Relaxed point defects in ZnTa2O6 (Pbcn)

Each is one defect in a periodic cell, named by the atoms that it adds and removes. Nearby atoms may have rearranged, and its site needn't be the most stable one. Unless it was free, the lattice is the bulk crystal's, which may come from another functional.

Zn in place of one O atom (O95Ta32Zn17, charge +3, atomic moments summing to 0.6 μB), loosely relaxed in r2SCAN:
144
Lattice="0 -11.4667 0 0 -5.7333 10.0692 -14.1808 0 0" pbc="T T T"
O -10.747 -9.291 0.409
O -1.359 -9.195 0.371
O -10.561 -6.404 0.397
O -5.741 -6.339 0.365
O -10.743 -3.549 0.414
O -5.977 -3.543 0.446
O -1.379 -3.465 0.356
O -10.562 -0.714 0.415
O -5.728 -0.592 0.369
O -5.96 -9.264 0.453
O -1.132 -6.398 0.462
O -1.135 -0.664 0.473
Ta -4.814 -10.441 1.232
Ta -2.28 -7.577 1.232
Ta -11.954 -7.512 1.178
Ta -4.841 -4.728 1.232
Ta -11.924 -1.891 1.209
Zn -7.046 -1.928 1.238
Ta -2.317 -1.853 1.183
Zn -0.035 -10.511 1.279
Ta -9.358 -10.436 1.269
Zn -7.069 -7.659 1.265
Zn -0.04 -4.778 1.251
Ta -9.346 -4.676 1.287
O -13.053 -12.165 2.126
O -3.615 -12.171 2.11
O -8.427 -12.05 2.129
O -8.239 -9.264 2.076
O -3.445 -9.322 2.118
O -3.635 -6.451 2.118
O -13.048 -6.385 2.083
O -8.443 -6.287 2.148
O -3.491 -3.591 2.106
O -8.241 -3.489 2.099
O -12.81 -9.147 2.16
O -12.806 -3.452 2.158
O -1.409 -2.33 2.834
O -5.725 -10.869 2.885
O -1.36 -8.002 2.891
O -10.674 -7.821 2.874
O -5.742 -5.155 2.893
O -10.545 -4.977 2.934
O -1.044 -10.772 3.029
O -10.55 -10.701 2.953
O -5.969 -7.94 2.961
O -1.138 -5.072 2.952
O -5.954 -2.194 2.953
O -10.749 -2.041 2.966
Ta -4.814 -12.481 3.742
Ta -11.709 -9.205 3.72
Ta -2.31 -3.922 3.739
Ta -9.225 -12.493 3.803
Zn -0.349 -12.512 3.755
Ta -2.267 -9.6 3.762
Zn -7.065 -9.531 3.761
Ta -4.824 -6.769 3.754
Ta -9.27 -6.638 3.849
Zn -0.054 -6.643 3.767
Ta -11.906 -3.884 3.819
Zn -7.023 -3.795 3.764
Zn -12.08 -11.886 3.858
O -8.17 -13.697 4.626
O -3.452 -13.617 4.618
O -3.609 -10.753 4.625
O -8.224 -7.916 4.587
O -3.453 -7.907 4.63
O -13.061 -5.037 4.603
O -3.634 -5.048 4.634
O -12.821 -13.653 4.669
O -8.436 -10.877 4.674
O -12.868 -8.019 4.712
O -8.427 -5.096 4.707
O -10.599 -12.191 5.383
O -5.725 -12.061 5.397
O -1.335 -9.197 5.418
O -10.589 -6.458 5.422
O -5.733 -6.333 5.407
O -1.364 -3.442 5.372
O -1.102 -12.095 5.519
O -10.741 -9.337 5.451
O -5.971 -9.263 5.472
O -1.131 -6.395 5.486
O -10.727 -3.564 5.464
O -5.95 -3.53 5.482
Zn -7.035 -13.397 6.312
Ta -2.286 -13.312 6.269
Ta -9.339 -10.449 6.343
Ta -4.826 -10.442 6.253
Zn -7.07 -7.653 6.291
Ta -2.28 -7.569 6.276
Zn -0.058 -4.778 6.285
Ta -4.82 -4.713 6.269
Ta -11.911 -13.346 6.434
Zn -0.103 -10.477 6.402
Ta -11.908 -7.533 6.404
Ta -9.365 -4.676 6.377
O -13.041 -12.056 7.043
O -3.456 -15.033 7.132
O -3.626 -12.18 7.14
O -3.468 -9.308 7.134
O -8.231 -9.249 7.108
O -13.055 -6.356 7.15
O -3.627 -6.437 7.149
O -8.233 -14.974 7.155
O -12.841 -14.918 7.203
O -8.466 -12.067 7.172
O -12.835 -9.198 7.172
O -8.478 -6.32 7.182
O -1.36 -13.743 7.907
O -5.731 -10.875 7.909
O -1.368 -8.017 7.922
O -5.739 -5.132 7.92
O -5.962 -13.67 8.004
O -10.718 -13.608 7.995
O -10.56 -10.755 7.95
O -1.162 -10.832 8.043
O -10.735 -7.886 7.976
O -5.978 -7.929 7.992
O -1.133 -5.062 8.001
O -10.582 -5.021 7.969
Ta -2.28 -15.352 8.791
Zn -7.057 -15.265 8.829
Ta -4.82 -12.487 8.785
Zn -0.07 -12.41 8.802
Ta -11.925 -9.659 8.823
Ta -2.312 -9.627 8.786
Zn -7.055 -9.543 8.799
Ta -4.842 -6.743 8.773
Zn -0.074 -6.668 8.81
Ta -11.934 -15.397 8.872
Ta -9.324 -12.473 8.861
Ta -9.339 -6.76 8.854
O -13.051 -10.832 9.627
O -8.221 -7.947 9.632
O -3.486 -7.903 9.642
O -13.06 -16.561 9.682
O -8.46 -16.598 9.692
O -3.626 -16.495 9.659
O -12.87 -13.728 9.655
O -8.219 -13.663 9.654
O -3.462 -13.624 9.659
O -8.453 -10.849 9.696
O -3.646 -10.764 9.665
O -12.856 -8.019 9.677

Zn in place of one O atom (O95Ta32Zn17, charge +1, atomic moments summing to 0.8 μB), loosely relaxed in r2SCAN:
144
Lattice="0 -11.4667 0 0 -5.7333 10.0692 -14.1808 0 0" pbc="T T T"
O -1.412 -9.204 0.347
O -5.968 -9.265 0.436
O -10.529 -6.415 0.428
O -1.132 -6.419 0.438
O -5.738 -6.33 0.364
O -10.716 -3.572 0.419
O -5.968 -3.527 0.44
O -1.381 -3.501 0.351
O -1.17 -0.752 0.362
O -10.553 -0.706 0.419
O -5.741 -0.598 0.355
O -10.778 -9.313 0.496
Zn -0.069 -10.779 1.105
Ta -4.836 -10.455 1.211
Ta -2.328 -7.574 1.168
Ta -4.832 -4.712 1.211
Ta -2.312 -1.897 1.219
Ta -9.335 -10.458 1.287
Zn -7.099 -7.652 1.264
Ta -11.808 -7.591 1.308
Zn 0 -4.806 1.256
Ta -9.35 -4.696 1.301
Ta -11.901 -1.865 1.281
Zn -7.094 -1.916 1.26
O -13.078 -12.184 2.076
O -3.633 -12.188 2.097
O -8.214 -9.269 2.082
O -3.487 -9.301 2.103
O -13.068 -6.528 2.124
O -3.621 -6.447 2.103
O -3.466 -3.584 2.096
O -8.219 -3.513 2.091
O -8.448 -12.054 2.163
O -8.439 -6.309 2.169
O -12.807 -3.486 2.162
Zn -13.828 -8.897 2.458
O -5.731 -10.878 2.877
O -10.57 -10.773 2.888
O -1.337 -8.024 2.853
O -5.966 -7.929 2.949
O -5.73 -5.137 2.873
O -10.555 -5.018 2.938
O -1.374 -2.267 2.868
O -10.712 -2.154 2.938
O -5.968 -2.212 2.948
O -1.162 -10.781 2.954
O -10.647 -7.917 2.966
O -1.112 -5.049 2.954
Ta -4.838 -12.5 3.739
Ta -4.835 -6.747 3.736
Ta -2.269 -3.878 3.749
Ta -9.356 -12.487 3.821
Zn -14.166 -12.384 3.787
Ta -2.36 -9.649 3.761
Zn -7.086 -9.535 3.771
Ta -9.325 -6.722 3.84
Ta -11.887 -3.854 3.821
Zn -7.088 -3.807 3.773
Ta -11.737 -9.616 3.9
Zn -14.152 -6.52 3.87
O -8.216 -13.658 4.603
O -3.465 -13.621 4.614
O -3.653 -10.788 4.631
O -13.066 -10.699 4.553
O -8.199 -7.918 4.612
O -3.466 -7.9 4.593
O -13.04 -5.005 4.639
O -3.624 -5.024 4.611
O -12.803 -13.698 4.678
O -8.463 -10.849 4.666
O -12.819 -7.956 4.702
O -8.438 -5.109 4.69
O -10.554 -12.142 5.449
O -5.748 -12.069 5.394
O -1.381 -9.193 5.368
O -5.731 -6.331 5.392
O -1.362 -3.451 5.398
O -1.123 -12.121 5.464
O -10.675 -9.252 5.532
O -5.966 -9.265 5.463
O -10.548 -6.415 5.46
O -1.145 -6.379 5.49
O -10.7 -3.544 5.464
O -5.962 -3.53 5.462
Ta -2.284 -7.58 6.245
Ta -4.826 -4.711 6.249
Zn -7.082 -13.404 6.29
Ta -11.901 -13.288 6.338
Ta -2.271 -13.294 6.254
Zn -14.176 -10.495 6.276
Ta -4.852 -10.45 6.268
Zn -7.088 -7.643 6.302
Ta -11.91 -7.545 6.337
Zn -0.002 -4.747 6.329
Ta -9.316 -10.452 6.358
Ta -9.358 -4.691 6.351
O -8.212 -14.982 7.127
O -3.474 -15.036 7.12
O -3.641 -12.175 7.134
O -13.043 -12.101 7.109
O -8.197 -9.255 7.133
O -3.478 -9.323 7.118
O -13.06 -6.37 7.112
O -3.632 -6.45 7.128
O -12.822 -14.899 7.2
O -8.427 -12.057 7.195
O -12.819 -9.181 7.197
O -8.454 -6.317 7.195
O -1.369 -13.735 7.908
O -5.756 -10.869 7.918
O -1.374 -8.029 7.891
O -5.731 -5.137 7.904
O -5.975 -13.671 7.988
O -10.7 -13.605 7.977
O -10.54 -10.751 7.975
O -1.128 -10.816 7.978
O -10.725 -7.88 7.994
O -5.966 -7.935 7.984
O -1.137 -5.073 7.99
O -10.546 -4.996 7.985
Ta -2.291 -15.36 8.748
Zn -0.01 -6.735 8.749
Zn -7.086 -15.276 8.811
Ta -9.344 -12.477 8.848
Ta -4.849 -12.477 8.763
Zn -14.166 -12.414 8.811
Ta -11.914 -9.628 8.843
Ta -2.278 -9.643 8.757
Zn -7.096 -9.523 8.83
Ta -9.367 -6.754 8.844
Ta -4.826 -6.757 8.769
Ta -11.93 -15.338 8.855
O -13.047 -16.575 9.581
O -3.638 -16.493 9.646
O -3.49 -13.618 9.636
O -3.637 -10.77 9.647
O -8.221 -7.92 9.641
O -3.491 -7.917 9.641
O -8.451 -16.586 9.7
O -12.793 -13.735 9.72
O -8.231 -13.67 9.651
O -8.441 -10.86 9.715
O -13.044 -10.811 9.651
O -12.826 -8.018 9.709

Zn in place of one O atom (O95Ta32Zn17, charge -1, atomic moments summing to 0.8 μB), loosely relaxed in r2SCAN:
144
Lattice="0 -11.4667 0 0 -5.7333 10.0692 -14.1808 0 0" pbc="T T T"
O -1.405 -9.205 0.343
O -10.712 -9.31 0.352
O -5.968 -9.26 0.44
O -10.503 -6.421 0.405
O -1.14 -6.403 0.419
O -5.732 -6.325 0.362
O -10.717 -3.563 0.412
O -5.956 -3.521 0.437
O -1.365 -3.473 0.36
O -10.569 -0.699 0.431
O -1.16 -0.681 0.425
O -5.736 -0.599 0.361
Zn -0.08 -10.595 1.226
Ta -4.84 -10.448 1.219
Ta -2.275 -7.58 1.2
Zn -14.134 -4.85 1.248
Ta -4.836 -4.714 1.223
Ta -2.288 -1.865 1.22
Ta -9.383 -10.414 1.332
Zn -7.107 -7.643 1.272
Ta -9.357 -4.72 1.272
Zn -7.111 -1.919 1.252
Ta -11.921 -1.849 1.286
Ta -11.917 -7.681 1.362
O -13.055 -9.28 1.967
O -13.092 -12.188 2.098
O -3.636 -12.187 2.097
O -8.428 -12.064 2.148
O -3.478 -9.321 2.09
O -8.214 -9.248 2.106
O -13.069 -6.423 2.078
O -3.631 -6.445 2.097
O -3.468 -3.582 2.096
O -12.82 -3.485 2.138
O -8.225 -3.512 2.06
O -8.351 -6.253 2.174
O -5.734 -10.867 2.881
O -10.549 -10.799 2.927
O -1.392 -8.007 2.868
O -5.727 -5.12 2.885
O -1.139 -5.069 2.941
O -10.506 -4.977 2.947
O -1.373 -2.276 2.878
O -10.729 -2.151 2.928
O -1.158 -10.833 2.997
O -5.947 -7.93 2.95
O -10.542 -7.695 2.971
O -5.967 -2.193 2.954
Ta -11.784 -9.258 3.442
Ta -4.829 -12.483 3.746
Ta -2.29 -9.615 3.72
Zn -14.173 -6.68 3.747
Ta -4.826 -6.739 3.735
Ta -2.27 -3.897 3.736
Ta -9.375 -12.449 3.775
Zn -0.041 -12.426 3.767
Zn -7.098 -9.53 3.791
Ta -11.903 -3.893 3.781
Zn -7.118 -3.742 3.77
Ta -9.221 -6.651 3.863
O -8.253 -13.623 4.613
O -3.473 -13.623 4.614
O -3.637 -10.753 4.615
O -12.805 -7.958 4.628
O -8.144 -7.907 4.635
O -3.483 -7.879 4.624
O -13.047 -5.062 4.581
O -3.635 -5.013 4.622
O -12.809 -13.752 4.674
O -8.46 -10.863 4.675
O -8.391 -5.038 4.732
Zn -12.374 -11.087 5.097
O -10.648 -12.156 5.435
O -5.734 -12.061 5.399
O -1.391 -9.18 5.381
O -1.15 -6.402 5.446
O -5.732 -6.317 5.398
O -1.363 -3.47 5.39
O -1.154 -12.128 5.472
O -10.677 -9.279 5.479
O -5.948 -9.265 5.473
O -10.491 -6.411 5.484
O -10.709 -3.584 5.452
O -5.971 -3.498 5.474
Ta -4.854 -4.696 6.248
Zn -7.143 -13.361 6.311
Ta -2.278 -13.327 6.257
Ta -9.348 -10.407 6.336
Ta -4.823 -10.448 6.257
Zn -0.157 -10.436 6.319
Ta -11.869 -7.6 6.28
Zn -7.083 -7.649 6.326
Ta -2.291 -7.564 6.253
Zn -0.002 -4.854 6.272
Ta -11.89 -13.511 6.395
Ta -9.361 -4.703 6.392
O -12.995 -12.167 7.014
O -3.476 -15.043 7.124
O -3.627 -12.186 7.135
O -3.461 -9.317 7.135
O -8.194 -9.244 7.128
O -13.059 -6.458 7.07
O -3.63 -6.437 7.14
O -12.853 -15.017 7.184
O -8.215 -14.976 7.151
O -8.472 -12.049 7.188
O -12.811 -9.213 7.17
O -8.431 -6.305 7.223
O -10.665 -13.665 7.949
O -1.362 -13.749 7.904
O -5.727 -10.865 7.915
O -1.365 -8.021 7.898
O -5.737 -5.13 7.913
O -5.965 -13.665 7.984
O -1.134 -10.827 8.007
O -10.553 -10.745 7.957
O -10.714 -7.874 7.981
O -5.952 -7.931 7.992
O -1.144 -5.09 7.978
O -10.572 -5.02 7.972
Ta -2.278 -15.365 8.754
Zn -7.124 -15.267 8.838
Ta -4.836 -12.487 8.77
Zn -14.13 -12.43 8.804
Ta -11.904 -9.614 8.835
Ta -2.275 -9.628 8.785
Zn -7.098 -9.535 8.819
Zn -14.169 -6.715 8.774
Ta -4.826 -6.741 8.776
Ta -11.968 -15.375 8.923
Ta -9.376 -12.479 8.88
Ta -9.368 -6.731 8.871
O -13.067 -16.642 9.621
O -3.64 -16.491 9.646
O -12.836 -13.76 9.59
O -8.202 -13.646 9.648
O -3.481 -13.62 9.64
O -13.053 -10.806 9.588
O -8.22 -7.925 9.627
O -3.47 -7.897 9.643
O -8.461 -16.592 9.721
O -8.426 -10.849 9.688
O -3.63 -10.752 9.653
O -12.833 -8.02 9.704

Zn in place of one Ta atom (O96Ta31Zn17, charge -3), loosely relaxed in r2SCAN:
144
Lattice="0 -11.4667 0 0 -5.7333 10.0692 -14.1808 0 0" pbc="T T T"
O -10.69 -9.289 0.358
O -5.955 -9.261 0.422
O -1.367 -9.196 0.359
O -10.545 -6.444 0.422
O -1.147 -6.396 0.447
O -5.736 -6.325 0.361
O -10.704 -3.561 0.438
O -5.957 -3.53 0.416
O -1.359 -3.456 0.368
O -10.553 -0.706 0.414
O -5.722 -0.596 0.359
O -1.102 -0.649 0.432
Ta -4.827 -10.444 1.211
Zn -7.142 -7.662 1.244
Ta -2.282 -7.589 1.218
Ta -4.824 -4.704 1.216
Zn -7.125 -1.935 1.234
Ta -2.238 -1.83 1.215
Zn -14.084 -10.496 1.259
Ta -9.413 -10.426 1.313
Zn -14.123 -4.8 1.296
Ta -9.37 -4.75 1.275
Ta -11.884 -1.839 1.319
Ta -11.943 -7.712 1.415
O -8.216 -3.55 2.046
O -3.61 -12.175 2.098
O -13.048 -12.133 2.077
O -8.387 -12.075 2.119
O -8.2 -9.267 2.062
O -3.46 -9.322 2.097
O -12.822 -9.226 2.141
O -13.06 -6.411 2.086
O -3.63 -6.447 2.096
O -3.462 -3.582 2.094
O -8.398 -6.304 2.17
O -12.799 -3.464 2.165
O -5.72 -10.867 2.871
O -10.474 -10.846 2.881
O -1.384 -8 2.878
O -5.949 -7.931 2.937
O -10.615 -7.818 2.875
O -5.724 -5.129 2.875
O -10.535 -5.021 2.939
O -1.362 -2.259 2.883
O -5.942 -2.206 2.929
O -1.09 -10.784 2.976
O -1.127 -5.065 2.958
O -10.702 -2.166 2.955
Ta -4.823 -12.488 3.728
Ta -2.254 -9.621 3.745
Ta -4.828 -6.748 3.736
Ta -2.259 -3.881 3.738
Zn -14.133 -12.355 3.81
Ta -9.349 -12.428 3.758
Zn -7.12 -9.528 3.766
Ta -9.358 -6.753 3.812
Zn -14.141 -6.734 3.783
Ta -11.899 -3.912 3.828
Zn -7.143 -3.779 3.768
Zn -12.012 -9.921 3.858
O -12.893 -13.834 4.645
O -8.187 -13.624 4.561
O -3.48 -13.627 4.614
O -3.625 -10.748 4.61
O -8.186 -7.92 4.598
O -3.468 -7.879 4.615
O -13.042 -5.111 4.585
O -3.633 -5.012 4.613
O -8.41 -10.846 4.67
O -12.912 -8.035 4.686
O -8.447 -5.103 4.677
O -12.891 -11.255 4.938
O -5.724 -12.061 5.386
O -1.366 -9.195 5.403
O -10.554 -6.424 5.431
O -5.733 -6.33 5.394
O -10.723 -3.539 5.432
O -1.372 -3.469 5.401
O -10.458 -12.161 5.462
O -1.208 -12.12 5.479
O -5.944 -9.261 5.459
O -1.152 -6.38 5.468
O -5.968 -3.524 5.465
O -10.687 -9.267 5.588
Ta -12.01 -13.098 6.192
Ta -4.822 -10.446 6.249
Ta -11.93 -7.663 6.203
Ta -4.84 -4.707 6.247
Zn -7.161 -13.362 6.296
Ta -2.286 -13.328 6.264
Zn -14.122 -10.535 6.301
Ta -9.375 -10.42 6.307
Zn -7.129 -7.657 6.309
Ta -2.263 -7.572 6.255
Zn -14.104 -4.814 6.297
Ta -9.396 -4.687 6.314
O -3.48 -15.061 7.142
O -8.23 -14.989 7.099
O -12.836 -14.855 7.124
O -3.644 -12.188 7.139
O -8.192 -9.263 7.113
O -3.47 -9.314 7.137
O -13.033 -6.441 7.082
O -3.629 -6.444 7.132
O -8.446 -12.049 7.227
O -12.844 -9.191 7.231
O -8.464 -6.309 7.175
O -13.111 -12.164 7.297
O -1.389 -13.737 7.929
O -10.768 -13.553 7.879
O -5.727 -10.868 7.909
O -1.368 -7.989 7.916
O -5.736 -5.134 7.911
O -5.974 -13.669 7.981
O -1.14 -10.78 7.984
O -10.558 -10.747 7.984
O -10.73 -7.877 8.017
O -5.951 -7.929 7.981
O -1.124 -5.067 7.972
O -10.561 -4.984 7.951
Ta -2.256 -15.36 8.767
Ta -11.931 -15.255 8.768
Zn -7.158 -15.282 8.819
Ta -9.431 -12.497 8.844
Ta -4.842 -12.491 8.769
Ta -11.894 -9.588 8.849
Zn -7.134 -9.558 8.803
Ta -2.264 -9.608 8.776
Zn -14.092 -6.657 8.788
Ta -9.38 -6.741 8.833
Ta -4.821 -6.748 8.768
Zn -14.159 -12.403 8.908
O -13.047 -16.474 9.563
O -3.623 -16.486 9.648
O -8.239 -13.666 9.609
O -8.218 -7.929 9.598
O -8.458 -16.611 9.704
O -12.802 -13.719 9.722
O -3.483 -13.621 9.656
O -8.449 -10.873 9.697
O -13.061 -10.73 9.666
O -3.626 -10.748 9.652
O -12.815 -7.976 9.742
O -3.459 -7.87 9.656

Zn in place of one Ta atom (O96Ta31Zn17, charge -2, atomic moments summing to 0.8 μB), loosely relaxed in r2SCAN:
144
Lattice="0 -11.4667 0 0 -5.7333 10.0692 -14.1808 0 0" pbc="T T T"
O -10.685 -9.303 0.377
O -5.953 -9.264 0.43
O -1.367 -9.194 0.363
O -10.542 -6.447 0.417
O -1.132 -6.397 0.423
O -5.73 -6.329 0.362
O -10.716 -3.574 0.439
O -5.953 -3.531 0.425
O -1.357 -3.461 0.363
O -10.555 -0.717 0.412
O -1.113 -0.653 0.448
O -5.72 -0.599 0.363
Ta -4.824 -10.446 1.219
Ta -2.269 -7.575 1.209
Ta -4.821 -4.71 1.22
Zn -7.11 -1.936 1.245
Ta -2.252 -1.839 1.216
Zn -14.106 -10.494 1.288
Ta -9.39 -10.437 1.322
Zn -7.119 -7.662 1.266
Zn -14.145 -4.799 1.263
Ta -9.365 -4.742 1.284
Ta -11.898 -1.836 1.31
Ta -11.956 -7.66 1.368
O -3.612 -12.179 2.104
O -13.059 -12.142 2.094
O -8.397 -12.086 2.131
O -8.196 -9.271 2.076
O -3.461 -9.32 2.099
O -12.846 -9.178 2.085
O -13.055 -6.37 2.071
O -3.628 -6.447 2.096
O -3.461 -3.582 2.099
O -8.217 -3.549 2.06
O -8.416 -6.311 2.169
O -12.82 -3.46 2.162
O -5.722 -10.87 2.878
O -10.482 -10.843 2.877
O -1.382 -7.993 2.876
O -10.647 -7.827 2.877
O -5.725 -5.129 2.878
O -10.542 -5.019 2.943
O -1.362 -2.269 2.883
O -10.712 -2.175 2.944
O -5.95 -2.208 2.946
O -1.087 -10.779 2.993
O -5.951 -7.934 2.953
O -1.133 -5.071 2.953
Ta -4.822 -12.491 3.736
Ta -2.268 -9.606 3.739
Ta -4.828 -6.744 3.738
Ta -2.263 -3.891 3.742
Zn -14.167 -12.408 3.79
Ta -9.371 -12.429 3.763
Zn -11.872 -9.664 3.774
Zn -7.117 -9.542 3.781
Ta -9.366 -6.766 3.811
Zn -14.15 -6.702 3.769
Ta -11.901 -3.895 3.805
Zn -7.14 -3.779 3.78
O -8.226 -13.626 4.579
O -3.471 -13.626 4.618
O -3.622 -10.748 4.615
O -8.199 -7.931 4.599
O -3.469 -7.879 4.619
O -13.058 -5.056 4.592
O -3.632 -5.013 4.62
O -12.821 -13.749 4.673
O -13.107 -10.876 4.675
O -8.443 -10.859 4.682
O -12.899 -7.956 4.683
O -8.444 -5.118 4.675
O -10.58 -12.157 5.442
O -5.725 -12.065 5.393
O -1.38 -9.184 5.404
O -10.546 -6.429 5.441
O -5.731 -6.326 5.399
O -1.362 -3.471 5.4
O -1.165 -12.134 5.476
O -5.952 -9.266 5.469
O -1.154 -6.377 5.47
O -10.718 -3.572 5.451
O -5.97 -3.524 5.471
O -10.707 -9.275 5.566
Ta -11.934 -7.637 6.227
Zn -7.155 -13.37 6.293
Ta -11.897 -13.318 6.316
Ta -2.274 -13.325 6.262
Zn -14.176 -10.484 6.314
Ta -9.393 -10.416 6.318
Ta -4.821 -10.449 6.253
Zn -7.116 -7.668 6.303
Ta -2.272 -7.564 6.259
Zn -14.136 -4.829 6.306
Ta -9.365 -4.725 6.325
Ta -4.838 -4.705 6.255
O -3.47 -15.053 7.141
O -8.22 -15.008 7.108
O -3.632 -12.187 7.138
O -13.055 -12.132 7.085
O -8.207 -9.271 7.117
O -3.469 -9.316 7.141
O -13.039 -6.433 7.107
O -3.632 -6.44 7.137
O -12.823 -14.929 7.181
O -8.473 -12.07 7.206
O -12.841 -9.198 7.216
O -8.451 -6.331 7.185
O -1.361 -13.738 7.919
O -10.711 -13.629 7.943
O -5.727 -10.873 7.911
O -1.368 -7.997 7.915
O -5.733 -5.135 7.917
O -5.971 -13.67 7.981
O -10.559 -10.761 7.989
O -1.132 -10.799 7.987
O -10.725 -7.89 8.014
O -5.954 -7.933 7.986
O -1.126 -5.072 7.991
O -10.556 -5.015 7.962
Ta -2.26 -15.357 8.776
Ta -11.908 -15.335 8.844
Zn -7.141 -15.29 8.826
Ta -4.838 -12.494 8.77
Zn -14.135 -12.403 8.816
Ta -11.893 -9.597 8.846
Zn -7.114 -9.553 8.804
Ta -2.267 -9.617 8.776
Ta -9.37 -6.763 8.844
Ta -4.822 -6.752 8.772
Zn -14.126 -6.67 8.802
Ta -9.386 -12.491 8.866
O -13.045 -16.526 9.618
O -8.211 -13.666 9.628
O -13.06 -10.773 9.616
O -8.216 -7.948 9.616
O -8.454 -16.624 9.708
O -3.622 -16.488 9.653
O -12.796 -13.715 9.677
O -3.473 -13.62 9.651
O -8.438 -10.873 9.704
O -3.622 -10.751 9.652
O -12.824 -7.995 9.738
O -3.459 -7.879 9.654

Ta in place of one O atom (O95Ta33Zn16, charge +1), loosely relaxed in r2SCAN:
144
Lattice="0 -11.4667 0 0 -5.7333 10.0692 -14.1808 0 0" pbc="T T T"
O -10.716 -9.318 0.43
O -5.981 -9.271 0.449
O -1.377 -9.181 0.37
O -10.538 -6.423 0.404
O -5.747 -6.329 0.376
O -10.726 -3.584 0.413
O -5.967 -3.535 0.443
O -1.374 -3.472 0.363
O -10.53 -0.715 0.439
O -1.18 -0.661 0.425
O -5.74 -0.597 0.358
O -1.118 -6.393 0.467
Zn -0.044 -10.488 1.24
Ta -4.829 -10.445 1.229
Ta -2.287 -7.559 1.216
Ta -4.816 -4.713 1.221
Zn -7.043 -1.939 1.242
Ta -2.317 -1.864 1.167
Ta -9.336 -10.45 1.27
Zn -7.079 -7.659 1.268
Ta -11.928 -7.533 1.265
Zn -0.023 -4.778 1.263
Ta -9.333 -4.709 1.292
Ta -11.837 -1.939 1.282
O -13.172 -12.129 2.011
O -3.636 -12.179 2.101
O -8.232 -9.276 2.102
O -3.516 -9.265 2.092
O -12.857 -9.12 2.137
O -13.029 -6.356 2.108
O -3.641 -6.426 2.105
O -3.481 -3.582 2.114
O -8.23 -3.516 2.105
O -8.374 -12.056 2.156
O -8.435 -6.313 2.158
O -12.784 -3.462 2.228
O -5.737 -10.877 2.885
O -10.573 -10.783 2.915
O -1.208 -10.685 2.889
O -1.395 -7.952 2.88
O -10.678 -7.882 2.884
O -5.738 -5.136 2.883
O -10.54 -5.043 2.931
O -1.411 -2.277 2.856
O -5.977 -7.93 2.963
O -1.121 -5.043 2.97
O -5.96 -2.204 2.965
O -10.618 -2.138 2.963
Ta -4.814 -12.489 3.743
Zn -0.5 -12.282 3.731
Ta -12.006 -12.031 3.681
Ta -4.836 -6.743 3.738
Ta -9.151 -12.507 3.836
Zn -7.059 -9.536 3.774
Ta -2.345 -9.535 3.765
Ta -11.913 -9.407 3.793
Ta -9.333 -6.758 3.821
Zn -0.057 -6.656 3.779
Ta -2.287 -3.887 3.757
Zn -7.045 -3.842 3.785
Ta -11.872 -3.986 3.856
O -3.456 -13.613 4.632
O -3.643 -10.749 4.615
O -8.217 -7.952 4.607
O -3.482 -7.878 4.625
O -3.626 -5.029 4.624
O -8.155 -13.753 4.672
O -12.706 -13.71 4.677
O -8.426 -10.877 4.693
O -12.915 -7.955 4.748
O -8.436 -5.155 4.685
O -13.062 -5.079 4.654
O -10.587 -12.196 5.395
O -5.732 -12.067 5.398
O -10.714 -9.295 5.443
O -1.363 -9.177 5.365
O -10.563 -6.452 5.437
O -5.738 -6.327 5.397
O -1.353 -3.435 5.395
O -5.965 -9.267 5.48
O -1.149 -6.38 5.498
O -10.7 -3.605 5.476
O -5.933 -3.539 5.485
O -1.18 -12.074 5.552
Zn -13.714 -10.662 5.727
Zn -7.035 -13.406 6.332
Ta -2.288 -13.311 6.304
Ta -4.829 -10.453 6.264
Zn -7.07 -7.655 6.287
Ta -2.252 -7.6 6.278
Zn -0.051 -4.797 6.324
Ta -4.807 -4.726 6.269
Ta -9.369 -10.411 6.356
Ta -11.934 -7.546 6.374
Ta -9.328 -4.733 6.354
Ta -11.88 -13.379 6.477
O -8.208 -15.013 7.145
O -3.46 -15.047 7.145
O -3.653 -12.184 7.149
O -13.023 -12.134 7.123
O -3.461 -9.328 7.126
O -8.227 -9.245 7.126
O -3.631 -6.457 7.14
O -12.819 -14.947 7.22
O -8.471 -12.06 7.17
O -12.803 -9.217 7.153
O -13.056 -6.369 7.169
O -8.448 -6.346 7.201
O -1.359 -13.756 7.929
O -5.746 -10.873 7.917
O -1.359 -8.02 7.927
O -5.734 -5.139 7.916
O -5.967 -13.671 8.012
O -10.674 -13.642 8.012
O -10.552 -10.75 7.958
O -10.721 -7.886 7.982
O -5.976 -7.937 7.987
O -1.135 -5.075 8.015
O -10.555 -5.032 7.981
O -1.164 -10.879 8.052
Ta -2.281 -15.365 8.793
Zn -7.07 -15.281 8.822
Ta -4.831 -12.481 8.797
Zn -0.032 -12.38 8.792
Ta -2.254 -9.664 8.751
Ta -11.961 -9.625 8.83
Zn -7.06 -9.533 8.807
Ta -4.834 -6.754 8.769
Zn -0.014 -6.704 8.849
Ta -11.906 -15.398 8.899
Ta -9.319 -12.464 8.863
Ta -9.355 -6.775 8.857
O -3.475 -13.621 9.647
O -8.223 -7.951 9.646
O -13.064 -16.551 9.664
O -8.44 -16.607 9.704
O -3.641 -16.493 9.66
O -12.809 -13.733 9.686
O -8.208 -13.658 9.651
O -8.426 -10.852 9.705
O -13.051 -10.824 9.652
O -3.644 -10.769 9.661
O -12.844 -8.025 9.687
O -3.505 -7.902 9.651
